Relaxed crystal structures

BeSiN2 (P-4m2), relaxed in r2SCAN+rVV10:
{"group": "P-4m2", "cell": {"a": 2.866, "c": 4.018}, "sites": [["Be", "1a", 0, 0, 0], ["Si", "1c", 0.5, 0.5, 0.5], ["N", "2g", 0, 0.5, 0.2516]]}

BeSiN2 (P-42c), relaxed in r2SCAN+rVV10:
{"group": "P-42c", "cell": {"a": 4.04, "c": 8.108}, "sites": [["Be", "2e", 0, 0, 0], ["Be", "2b", 0.5, 0, 0.25], ["Si", "2d", 0, 0.5, 0.25], ["Si", "2f", 0.5, 0.5, 0], ["N", "8n", 0.2483, 0.2536, 0.1248]]}

BeSi2CN2 (I-4m2), relaxed in r2SCAN+rVV10:
{"group": "I-4m2", "cell": {"a": 2.947, "c": 12.322}, "sites": [["Be", "2a", 0, 0, 0], ["Si", "4e", 0, 0, 0.3399], ["C", "2d", 0, 0.5, 0.75], ["N", "4f", 0, 0.5, 0.0803]]}

BeSiN2 (Pmc21), relaxed in r2SCAN+rVV10:
{"group": "Pmc2_1", "cell": {"a": 2.863, "b": 4.956, "c": 4.665}, "sites": [["Be", "2a", 0, 0.333, 0], ["Si", "2b", 0.5, 0.8299, 0.0006], ["N", "2a", 0, 0.334, 0.3793], ["N", "2b", 0.5, 0.8377, 0.3755]]}
